Relaxed structures from a DFT study of an N vacancy near the interface of SiO2 on GaN(1-100)

They can include metastable forms and reference structures, such as a clean host or a free molecule. Learned potentials proposed many of the starting structures, and made any amorphous part.

A periodic cell (Ga80H4N79O70Si35, charge +2, net moment 1 μB), relaxed in r2SCAN:
268
Lattice="12.7344 0 0 0 10.3688 0 -0.7418 0.9081 25.2844" pbc="T T T"
N 10.901 4.692 0.385
Ga 1.435 2.701 0.558
Ga 10.923 2.715 0.561
N 1.406 4.693 0.628
N 4.581 4.808 0.605
N 10.897 9.869 0.647
N 7.714 4.602 0.655
Ga 10.928 7.922 0.654
Ga 4.575 8.043 0.738
Ga 7.753 8.008 0.657
N 4.597 9.996 0.656
Ga 4.626 2.854 0.772
N 7.734 9.979 0.841
Ga 7.76 2.682 0.882
O 1.395 9.876 0.906
Ga 1.391 8.052 1.065
N 12.556 2.158 1.522
Ga 9.337 5.342 1.529
Ga 12.485 5.338 1.462
Ga 12.467 0.234 1.58
Ga 3.031 0.269 1.632
N 2.991 2.191 1.611
Ga 2.983 5.404 1.583
Ga 6.182 5.411 1.63
N 9.347 7.296 1.6
N 12.519 7.31 1.624
N 6.163 7.362 1.637
Ga 9.358 0.204 1.709
N 9.43 2.146 1.692
N 2.991 7.369 1.7
Ga 6.154 0.238 1.751
N 6.142 2.175 1.777
N 12.516 4.756 3.332
Ga 12.537 2.798 3.396
N 2.982 4.774 3.41
N 9.356 4.758 3.39
N 12.518 9.943 3.413
N 2.994 9.964 3.45
Ga 2.976 2.817 3.465
Ga 9.386 2.806 3.498
N 6.165 4.78 3.457
Ga 6.172 7.984 3.495
Ga 9.35 7.956 3.455
Ga 12.508 7.989 3.508
N 6.152 9.933 3.532
N 9.361 9.913 3.5
Ga 6.171 2.826 3.566
Ga 2.994 8.014 3.56
Ga 1.367 5.4 4.333
Ga 10.948 5.387 4.341
Ga 1.379 0.228 4.364
Ga 4.565 0.235 4.43
Ga 7.769 0.212 4.422
Ga 10.951 0.214 4.403
N 1.377 2.179 4.351
N 4.553 2.186 4.412
N 7.788 2.17 4.415
N 10.979 2.167 4.383
Ga 4.566 5.41 4.387
Ga 7.776 5.404 4.375
N 10.941 7.339 4.394
N 1.376 7.36 4.402
N 4.575 7.359 4.42
N 7.766 7.35 4.394
Ga 1.379 2.82 6.205
Ga 4.566 2.826 6.247
Ga 10.956 2.816 6.226
N 1.375 4.776 6.174
N 4.57 4.779 6.215
N 7.773 4.772 6.207
N 10.949 4.771 6.184
Ga 7.766 7.998 6.247
Ga 10.956 7.995 6.25
N 7.765 9.95 6.242
N 10.956 9.947 6.225
N 1.387 9.957 6.195
N 4.562 9.956 6.241
Ga 7.779 2.818 6.25
Ga 1.386 8.004 6.261
Ga 4.569 8.005 6.272
N -0.199 2.18 7.139
N 2.967 2.184 7.123
N 6.173 2.186 7.137
Ga -0.205 5.413 7.142
Ga 2.965 5.42 7.128
Ga 6.176 5.415 7.137
Ga 9.366 5.408 7.143
N 9.367 7.361 7.149
Ga 6.163 10.599 7.148
N 9.369 2.183 7.161
N -0.188 7.367 7.194
N 2.971 7.373 7.191
N 6.164 7.366 7.159
Ga -0.191 10.594 7.151
Ga 2.967 10.6 7.15
Ga 9.364 10.596 7.152
Ga -0.208 2.83 8.975
Ga 2.974 2.833 8.953
Ga 6.177 2.837 8.975
Ga 9.358 2.83 9.009
N -0.208 4.788 8.983
N 2.963 4.791 8.957
N 6.177 4.79 8.97
N 9.366 4.781 8.981
Ga 6.156 8.015 9.004
Ga 9.379 8.013 8.986
N -0.188 9.96 8.979
N 2.971 9.966 8.975
N 6.158 9.964 8.967
N 9.364 9.968 8.978
Ga -0.166 8.013 9.057
Ga 2.971 8.022 9.058
N 4.577 2.187 9.85
N 1.387 2.177 9.851
N 7.754 2.211 9.93
N 10.949 2.201 9.934
Ga 4.568 5.443 9.863
Ga 7.775 5.408 9.912
Ga 10.939 5.411 9.945
Ga 1.383 5.454 9.906
N 7.774 7.361 9.857
N 10.965 7.365 9.943
Ga 1.396 10.58 9.93
Ga 4.564 10.596 9.897
Ga 7.75 10.625 9.866
Ga 10.96 10.61 9.899
N 4.563 7.393 9.979
N 1.415 7.399 10.076
Ga 1.399 2.877 11.631
Ga 4.565 2.859 11.648
Ga 7.784 8.047 11.642
N 1.374 4.84 11.72
N 4.569 4.817 11.667
N 4.546 9.97 11.717
N 7.736 9.991 11.667
N 10.969 9.963 11.714
Ga 7.731 2.845 11.791
Ga 10.959 2.854 11.778
N 7.787 4.786 11.763
N 10.911 4.804 11.805
Ga 4.591 8.038 11.85
Ga 10.972 8.015 11.765
N 1.406 9.941 11.756
Ga 1.426 8.023 12.017
N 2.97 2.241 12.525
N -0.135 2.16 12.615
N 9.351 2.16 12.634
Ga 6.161 5.399 12.634
N 6.264 7.354 12.623
N 9.336 7.442 12.643
Ga 9.343 10.594 12.585
N 6.107 2.161 12.698
Ga -0.205 5.374 12.749
Ga 3 5.43 12.655
Ga -0.185 10.559 12.686
Ga 2.981 10.627 12.716
Ga 6.148 10.568 12.652
Ga 9.327 5.464 12.775
N -0.225 7.33 12.909
N 3.117 7.388 13.134
H 9.361 2.433 13.62
Si 0.075 2.772 14.248
Si 2.93 2.887 14.166
O 5.989 4.442 14.166
O 2.906 4.475 14.164
O 6.092 9.578 14.187
O 9.218 9.791 14.188
H 2.917 10.282 14.192
Si 5.786 2.865 14.297
O -0.206 4.348 14.263
Si 6.392 8.008 14.263
Si 9.246 8.194 14.256
O -0.202 9.63 14.267
Si 12.171 8.092 14.507
O 9.227 5.154 14.568
O 1.546 2.336 14.814
O 4.312 2.373 14.82
Si 3.648 7.511 14.912
O 7.847 7.661 14.908
O 10.634 7.747 14.946
O 5.229 7.145 14.987
O 11.737 1.889 15.066
O 6.747 2.206 15.388
O 0.223 7.445 15.765
O 3.654 8.934 15.77
O 2.904 6.465 15.898
Si 9.175 4.746 16.112
O 10.067 3.413 16.28
Si 11.204 2.339 16.506
O 7.73 4.251 16.642
Si 7.147 2.768 16.844
O 9.638 5.822 17.234
O 10.648 1.045 17.296
O 8.047 1.53 17.322
O -0.328 3.03 17.338
Si 0.132 7.517 17.38
Si 3.882 9.168 17.36
Si 2.781 6.404 17.512
O 0.571 9.031 17.771
O 2.856 10.362 17.82
O 1.215 6.445 17.934
O 6.023 2.97 17.983
O 11.479 7.31 18.141
O 3.449 7.78 18.098
O 5.299 9.567 18.063
Si 9.315 1.194 18.203
O 3.486 5.124 18.204
Si 1.42 10.147 18.484
Si 10.102 6.583 18.566
O 0.577 1.07 18.826
Si 0.283 2.669 18.773
O 1.645 3.445 18.938
O 9.079 10.202 18.977
O 8.975 7.638 19.051
O 9.523 2.47 19.186
Si 3.051 4.045 19.341
Si 5.683 2.609 19.508
O 4.088 2.841 19.584
Si 5.708 9.884 19.619
O 6.044 1.071 19.829
O 10.396 5.694 19.911
Si 8.618 8.967 19.875
O 12.01 3.033 19.969
O 7.003 9.036 20.105
O 1.757 9.603 20.077
Si 10.535 2.573 20.438
O 6.452 3.494 20.643
O 4.406 9.58 20.598
O 2.9 4.76 20.781
O 3.214 7.283 20.894
O 10.628 1.091 21.031
Si 3.052 8.844 20.994
O 8.085 5.532 21.114
O 5.351 5.801 21.172
Si 9.68 5.225 21.29
O 9.5 9.08 21.268
O -0.57 9.337 21.433
O 9.934 3.637 21.475
Si 6.653 4.862 21.48
Si 3.765 5.889 21.499
Si 0.886 9.985 21.569
Si 10.71 10.045 21.766
O 0.776 1.149 22.001
O 2.097 9.164 22.291
O 10.328 5.869 22.661
Si 1.689 2.161 22.977
O 6.697 4.727 23.106
O 3.413 5.794 23.083
O 10.8 10.442 23.336
O 2.841 1.048 23.42
O 8.361 10.995 23.795
O 5.55 11.099 23.807
O 8.275 6.66 23.957
Si 9.885 6.496 24.092
O 5.598 6.823 24.092
O 0.862 2.791 24.212
Si 6.899 5.882 24.217
Si 9.885 1.018 24.278
Si 4.122 1.329 24.35
O 10.201 2.584 24.336
Si 4.015 6.59 24.349
O 10.543 7.925 24.376
H 7.034 8.728 24.43
Si 6.987 1.163 24.479
O 4.158 2.926 24.489
O 3.384 8.05 24.499
O 7.104 2.739 24.588
H 0.699 5.931 24.945

A periodic cell (Ga80H4N79O70Si35, charge +1), relaxed in r2SCAN:
268
Lattice="12.7344 0 0 0 10.3688 0 -0.7418 0.9081 25.2844" pbc="T T T"
N 10.889 4.72 0.405
Ga 1.369 2.719 0.608
Ga 10.876 2.753 0.6
N 1.382 4.692 0.63
N 4.569 4.815 0.624
Ga 1.379 7.903 0.647
N 10.849 9.893 0.647
O 1.456 9.954 0.613
N 7.71 4.598 0.685
Ga 10.912 7.931 0.657
Ga 7.73 8 0.68
Ga 4.593 2.865 0.776
Ga 4.552 8.024 0.789
N 4.61 9.986 0.791
Ga 7.721 2.685 0.915
N 7.695 9.97 0.88
Ga 9.325 5.358 1.543
Ga 12.469 5.383 1.467
Ga 12.423 0.245 1.557
N 2.95 2.196 1.625
N 12.499 2.165 1.563
Ga 2.962 5.428 1.581
Ga 6.169 5.406 1.648
N 9.331 7.307 1.62
N 12.529 7.351 1.595
Ga 9.32 0.21 1.727
Ga 3.041 0.277 1.696
N 9.388 2.151 1.722
N 2.919 7.389 1.673
N 6.153 7.352 1.673
Ga 6.148 0.246 1.817
N 6.1 2.184 1.809
N 12.496 4.767 3.338
Ga 12.504 2.811 3.418
N 2.96 4.781 3.414
N 9.339 4.764 3.409
Ga 12.52 7.978 3.441
N 12.522 9.946 3.372
Ga 2.948 2.83 3.477
Ga 9.356 2.813 3.521
N 6.146 4.782 3.481
Ga 2.936 7.996 3.508
Ga 6.151 7.98 3.518
Ga 9.337 7.958 3.467
N 9.341 9.916 3.517
N 2.95 9.957 3.47
Ga 6.14 2.833 3.591
N 6.138 9.931 3.587
Ga 1.345 5.406 4.338
Ga 10.934 5.403 4.347
Ga 1.348 0.234 4.373
Ga 10.943 0.211 4.392
N 1.349 2.185 4.363
N 4.519 2.182 4.427
N 7.76 2.171 4.436
N 10.952 2.165 4.399
Ga 4.54 5.419 4.393
Ga 7.758 5.406 4.39
N 1.349 7.359 4.407
N 4.532 7.366 4.414
N 7.752 7.351 4.413
N 10.945 7.353 4.384
Ga 4.535 0.229 4.45
Ga 7.756 0.213 4.452
Ga 1.357 2.819 6.215
Ga 10.933 2.815 6.236
N 1.357 4.773 6.18
N 4.551 4.777 6.224
N 7.754 4.769 6.223
N 10.931 4.77 6.19
Ga 10.947 7.991 6.238
N 10.945 9.945 6.217
N 1.362 9.955 6.2
Ga 4.542 2.824 6.259
Ga 7.756 2.816 6.267
Ga 1.364 7.999 6.254
Ga 4.54 7.999 6.266
Ga 7.75 7.994 6.259
N 7.75 9.945 6.266
N 4.536 9.95 6.257
N 2.943 2.179 7.133
N 6.149 2.18 7.149
N 12.514 2.176 7.145
Ga 2.945 5.416 7.135
Ga 6.157 5.411 7.149
Ga 12.511 5.41 7.146
N 9.357 7.357 7.15
N 9.348 2.177 7.171
Ga 9.349 5.405 7.152
N -0.206 7.363 7.196
N 2.946 7.368 7.194
N 6.14 7.361 7.16
Ga 2.942 10.594 7.16
Ga 6.141 10.592 7.158
Ga 9.353 10.59 7.157
Ga 12.523 10.59 7.157
Ga -0.229 2.822 8.979
Ga 2.955 2.823 8.963
Ga 6.158 2.827 8.986
Ga 9.337 2.821 9.018
N -0.225 4.779 8.983
N 2.949 4.78 8.961
N 6.164 4.779 8.983
N 9.349 4.77 8.989
Ga 6.137 8.002 9.006
Ga 9.366 8.002 8.987
N -0.208 9.951 8.982
N 2.95 9.956 8.981
N 6.138 9.952 8.975
N 9.348 9.957 8.981
Ga -0.184 8.003 9.058
Ga 2.951 8.011 9.058
N 1.365 2.165 9.852
N 4.559 2.172 9.856
N 7.734 2.199 9.941
N 10.928 2.188 9.932
Ga 1.367 5.443 9.907
Ga 4.552 5.428 9.874
Ga 7.764 5.393 9.933
Ga 10.925 5.4 9.948
N 7.76 7.346 9.854
N 10.949 7.354 9.944
Ga 1.375 10.569 9.934
Ga 4.545 10.581 9.905
Ga 7.732 10.611 9.87
Ga 10.941 10.597 9.906
N 4.545 7.378 9.976
N 1.396 7.388 10.074
Ga 1.375 2.861 11.634
Ga 7.773 8.023 11.642
Ga 4.547 2.836 11.659
N 1.361 4.824 11.714
N 4.556 4.794 11.675
N 4.529 9.949 11.722
N 10.946 9.944 11.717
N 7.72 9.968 11.666
Ga 7.709 2.824 11.809
Ga 10.937 2.84 11.774
N 7.785 4.766 11.791
N 10.905 4.787 11.798
Ga 4.573 8.015 11.847
Ga 10.958 7.995 11.77
N 1.384 9.924 11.755
Ga 1.413 8.006 12.019
N 2.947 2.216 12.516
N -0.168 2.14 12.604
N 9.334 2.138 12.635
Ga 6.144 5.37 12.649
N 6.25 7.325 12.607
N 9.322 7.413 12.646
Ga 9.323 10.573 12.589
N 6.086 2.132 12.712
Ga -0.215 5.364 12.747
Ga 2.982 5.408 12.662
Ga -0.206 10.541 12.687
Ga 6.132 10.538 12.66
Ga 2.959 10.605 12.719
Ga 9.341 5.433 12.809
N -0.242 7.318 12.905
N 3.102 7.368 13.113
H 9.361 2.411 13.62
Si 0.032 2.757 14.236
Si 2.891 2.852 14.162
O -0.183 4.34 14.249
O 2.88 4.44 14.16
O 5.985 4.402 14.178
O 6.097 9.533 14.184
O 9.168 9.768 14.187
H 2.887 10.259 14.193
Si 5.755 2.829 14.319
Si 6.378 7.96 14.255
Si 9.224 8.172 14.256
O -0.23 9.618 14.266
Si 12.155 8.076 14.513
O 9.472 5.048 14.589
O 1.501 2.284 14.773
O 4.272 2.341 14.815
O 5.215 7.077 14.949
Si 3.641 7.494 14.899
O 7.835 7.592 14.89
O 10.612 7.745 14.942
O 11.625 1.944 15.044
O 6.686 2.148 15.415
O 3.709 8.924 15.713
O 0.187 7.399 15.755
O 2.858 6.46 15.856
Si 9.364 4.744 16.166
O 7.911 4.142 16.507
Si 11.373 2.332 16.589
O 10.412 3.599 16.623
Si 7.268 2.712 16.807
O 8.239 1.489 17.155
O 0.061 2.727 17.232
O 9.58 5.928 17.251
Si 3.929 9.172 17.32
O 10.783 1.081 17.421
Si 0.128 7.603 17.373
Si 2.801 6.426 17.486
O 0.458 9.173 17.589
O 2.845 10.318 17.706
O 1.258 6.589 17.946
O 6.272 2.971 18.037
O 3.636 7.72 17.999
O 5.332 9.615 18.035
O 3.453 5.106 18.148
Si 9.37 1.14 18.208
O 11.496 7.326 18.168
Si 1.471 10.012 18.51
Si 10.128 6.593 18.611
Si 0.447 2.529 18.784
O 9.076 10.108 18.881
O 0.809 0.987 19.076
O 1.673 3.47 19.093
O 8.989 7.589 19.177
O 9.414 2.333 19.308
Si 3.122 4.046 19.333
O 4.172 2.835 19.431
Si 5.76 2.589 19.509
Si 5.679 9.876 19.625
O 11.966 3.008 19.721
O 1.854 9.051 19.734
O 6.085 1.054 19.841
O 10.45 5.65 19.918
Si 8.612 8.968 19.899
O 6.997 9.037 20.118
Si 10.604 2.497 20.393
O 4.358 9.598 20.549
O 6.437 3.462 20.706
O 3.102 4.732 20.789
Si 2.952 8.842 20.876
O 10.907 1.026 20.963
O 3.308 7.294 21.011
O 8.17 5.409 21.154
O 5.472 5.846 21.224
Si 9.77 5.151 21.306
O 9.519 9.163 21.268
O 10.105 3.573 21.48
Si 6.704 4.827 21.52
Si 3.874 5.909 21.532
O -0.533 9.244 21.829
Si 10.78 10.038 21.809
O 2.133 9.291 22.199
O 10.36 5.831 22.693
Si 0.684 9.438 22.905
O 6.718 4.687 23.149
O 3.484 5.75 23.114
O 10.694 10.575 23.342
O 2.604 0.91 23.836
O 8.25 11.012 23.815
O 5.43 11.062 23.866
O 8.266 6.632 23.953
Si 1.006 1.088 24.11
Si 9.873 6.503 24.089
O 5.622 6.817 24.132
Si 6.901 5.857 24.239
O 0.564 8.438 24.176
Si 9.758 1.077 24.295
O 0.574 2.615 24.344
O 10.04 2.647 24.373
Si 4.033 6.599 24.359
O 10.435 7.969 24.357
Si 6.876 1.148 24.515
Si 4.03 1.298 24.47
O 4.072 2.891 24.512
O 3.45 8.074 24.511
H 7.028 8.73 24.454
O 6.965 2.721 24.635
H 0.669 5.957 24.954

A periodic cell (Ga80H4N79O70Si35, charge +1), relaxed in r2SCAN:
268
Lattice="12.7344 0 0 0 10.3688 0 -0.7418 0.9081 25.2844" pbc="T T T"
Ga 1.396 7.877 0.268
N 10.9 4.72 0.396
O 1.516 10.19 0.535
Ga 10.904 2.761 0.578
N 4.586 4.866 0.626
Ga 10.942 7.945 0.61
N 10.862 9.91 0.634
Ga 1.413 2.83 0.706
N 7.722 4.643 0.678
N 1.405 4.771 0.651
Ga 7.744 8.04 0.662
Ga 4.616 2.921 0.794
Ga 4.551 8.072 0.772
N 4.63 10.037 0.79
Ga 7.741 2.733 0.927
N 7.706 10.01 0.876
Ga 12.479 5.447 1.449
Ga 12.448 0.285 1.527
Ga 9.343 5.386 1.531
N 12.591 7.409 1.498
N 12.521 2.207 1.559
Ga 2.98 5.517 1.58
Ga 6.185 5.454 1.646
N 9.355 7.336 1.588
N 2.88 7.471 1.586
Ga 9.339 0.237 1.716
Ga 3.069 0.34 1.708
N 9.414 2.178 1.708
N 2.996 2.261 1.67
N 6.162 7.399 1.653
Ga 6.167 0.29 1.821
N 6.123 2.228 1.818
N 12.513 4.811 3.318
N 12.548 9.985 3.34
Ga 12.517 2.852 3.415
N 2.976 4.84 3.408
N 9.356 4.795 3.398
Ga 2.928 8.041 3.445
Ga 9.361 7.989 3.441
Ga 12.56 8.016 3.364
Ga 9.378 2.844 3.51
Ga 2.977 2.887 3.503
N 6.16 4.823 3.478
Ga 6.163 8.02 3.503
N 9.358 9.947 3.506
N 2.965 10.001 3.464
Ga 6.159 2.874 3.598
N 6.153 9.97 3.587
Ga 10.952 5.441 4.331
Ga 1.358 5.451 4.328
N 10.979 7.392 4.343
Ga 7.776 0.246 4.445
Ga 10.966 0.238 4.373
Ga 1.362 0.274 4.362
Ga 4.55 0.266 4.45
N 1.365 2.228 4.361
N 4.543 2.22 4.44
N 7.783 2.204 4.431
N 10.971 2.195 4.392
Ga 7.776 5.441 4.382
Ga 4.554 5.467 4.388
N 1.362 7.4 4.378
N 4.531 7.413 4.38
N 7.771 7.386 4.392
Ga 10.946 2.844 6.229
Ga 1.368 2.852 6.214
N 1.368 4.807 6.17
N 4.562 4.812 6.218
N 7.767 4.799 6.215
N 10.944 4.801 6.176
Ga 1.375 8.032 6.23
Ga 4.545 8.03 6.244
Ga 7.764 8.023 6.243
Ga 10.967 8.02 6.209
N 1.373 9.989 6.188
N 10.96 9.974 6.201
Ga 7.773 2.845 6.263
Ga 4.558 2.858 6.267
N 4.547 9.981 6.253
N 7.764 9.974 6.259
N -0.209 2.203 7.141
N 2.954 2.208 7.132
N 6.166 2.207 7.148
Ga 2.955 5.446 7.129
Ga 6.168 5.44 7.142
Ga 9.363 5.433 7.143
Ga 12.522 5.439 7.138
N 6.149 7.391 7.142
N 9.375 7.385 7.131
Ga -0.2 10.617 7.149
Ga 9.369 10.615 7.148
N 9.364 2.203 7.166
N -0.193 7.391 7.181
N 2.955 7.398 7.179
Ga 2.951 10.622 7.155
Ga 6.154 10.618 7.153
Ga -0.22 2.843 8.976
Ga 2.962 2.845 8.963
Ga 6.168 2.848 8.986
Ga 9.347 2.841 9.014
N -0.218 4.801 8.976
N 2.956 4.803 8.957
N 6.171 4.801 8.977
N 9.358 4.791 8.981
Ga -0.176 8.023 9.048
Ga 2.958 8.032 9.049
Ga 6.143 8.022 8.994
Ga 9.377 8.022 8.974
N -0.2 9.972 8.976
N 2.957 9.978 8.976
N 6.146 9.973 8.969
N 9.359 9.978 8.973
N 7.768 7.364 9.842
N 1.372 2.183 9.852
N 4.567 2.192 9.856
N 7.744 2.215 9.939
N 10.937 2.205 9.93
Ga 4.56 5.446 9.871
Ga 7.771 5.411 9.927
Ga 10.932 5.418 9.945
Ga 1.372 5.462 9.904
N 10.957 7.372 9.938
Ga 1.382 10.586 9.934
Ga 4.552 10.599 9.901
Ga 7.741 10.627 9.866
Ga 10.95 10.613 9.903
N 4.551 7.397 9.969
N 1.403 7.406 10.069
Ga 1.378 2.873 11.635
Ga 7.775 8.033 11.636
Ga 4.553 2.848 11.662
N 1.362 4.837 11.712
N 4.56 4.807 11.673
N 4.532 9.962 11.717
N 7.724 9.979 11.662
N 10.951 9.954 11.715
Ga 7.714 2.836 11.807
Ga 10.943 2.851 11.774
N 7.787 4.778 11.784
N 10.907 4.799 11.796
Ga 4.574 8.028 11.845
Ga 10.961 8.004 11.768
N 1.388 9.937 11.757
Ga 1.414 8.017 12.021
N 2.951 2.227 12.518
N -0.163 2.149 12.608
N 9.339 2.148 12.634
Ga 6.149 5.377 12.649
N 6.251 7.334 12.604
N 9.323 7.418 12.643
Ga 9.328 10.584 12.586
N 6.092 2.141 12.715
Ga 2.985 5.421 12.657
Ga -0.203 10.549 12.692
Ga 6.136 10.547 12.658
Ga 2.965 10.615 12.72
Ga -0.213 5.37 12.75
Ga 9.339 5.436 12.81
N -0.24 7.324 12.91
N 3.101 7.377 13.12
H 9.366 2.424 13.618
Si 0.032 2.76 14.244
Si 2.893 2.867 14.162
O 6.002 4.406 14.18
O 2.88 4.455 14.155
O 6.088 9.539 14.182
O 9.169 9.774 14.183
H 2.905 10.264 14.195
Si 5.762 2.834 14.326
O -0.2 4.342 14.254
Si 6.373 7.967 14.252
Si 9.22 8.178 14.252
O -0.23 9.619 14.27
Si 12.15 8.078 14.52
O 9.426 5.008 14.586
O 1.506 2.302 14.781
O 4.274 2.359 14.818
O 5.212 7.081 14.948
Si 3.635 7.486 14.914
O 7.83 7.601 14.886
O 10.605 7.743 14.939
O 11.645 1.918 15.049
O 6.672 2.133 15.43
O 3.696 8.907 15.748
O 0.166 7.404 15.775
O 2.856 6.444 15.87
Si 9.33 4.69 16.161
O 7.877 4.109 16.545
Si 11.351 2.28 16.593
O 10.355 3.519 16.601
Si 7.257 2.664 16.834
O 8.235 1.439 17.156
O 9.591 5.866 17.24
O 0.015 2.72 17.264
O 10.771 1.013 17.412
Si 0.088 7.567 17.399
Si 3.887 9.138 17.359
Si 2.764 6.39 17.499
O 0.425 9.127 17.657
O 2.803 10.279 17.748
O 1.216 6.536 17.947
O 3.572 7.692 18.034
O 6.279 2.888 18.086
O 5.274 9.575 18.103
Si 9.356 1.033 18.201
O 3.416 5.074 18.172
O 11.458 7.281 18.197
Si 10.102 6.513 18.623
Si 1.435 9.986 18.56
Si 0.409 2.51 18.812
O 9.041 9.976 18.817
O 0.784 0.973 19.087
O 1.617 3.472 19.14
O 8.923 7.47 19.177
Si 3.093 3.998 19.347
O 9.398 2.167 19.361
O 4.122 2.765 19.386
Si 5.709 2.527 19.541
Si 5.62 9.816 19.695
O 11.922 2.929 19.764
O 1.796 9.08 19.834
O 6.01 0.996 19.923
O 10.433 5.555 19.918
Si 8.561 8.868 19.871
O 6.954 8.974 20.13
Si 10.591 2.347 20.44
O 4.311 9.515 20.647
O 6.343 3.425 20.746
O 3.144 4.638 20.825
Si 2.893 8.76 20.945
O 10.944 0.868 20.988
O 3.232 7.203 20.958
O 8.16 5.308 21.141
O 5.47 5.85 21.216
O 9.466 9.053 21.235
Si 9.758 5.038 21.305
O 10.072 3.455 21.495
Si 6.675 4.798 21.526
Si 3.872 5.866 21.53
Si 10.728 9.879 21.835
O 12.079 8.939 21.962
O 2.049 9.071 22.319
O 10.344 5.736 22.691
Si 0.588 9.325 22.957
O 3.5 5.764 23.12
O 6.699 4.718 23.157
O 0.301 10.931 23.172
O 10.533 10.418 23.342
O 2.641 0.955 23.82
O 8.226 11.086 23.802
O 8.287 6.657 23.936
O 5.441 11.112 23.859
Si 9.891 6.466 24.071
O 5.637 6.867 24.122
Si 1.137 1.413 24.221
Si 6.911 5.897 24.231
Si 9.753 1.07 24.276
O 0.808 2.954 24.346
O 10.528 7.906 24.336
O 10.127 2.625 24.353
Si 4.052 6.627 24.355
H 7.054 8.775 24.435
Si 6.874 1.208 24.522
Si 4.057 1.351 24.478
O 4.084 2.943 24.53
O 3.443 8.096 24.494
O 6.963 2.779 24.646
H 0.704 5.924 24.944
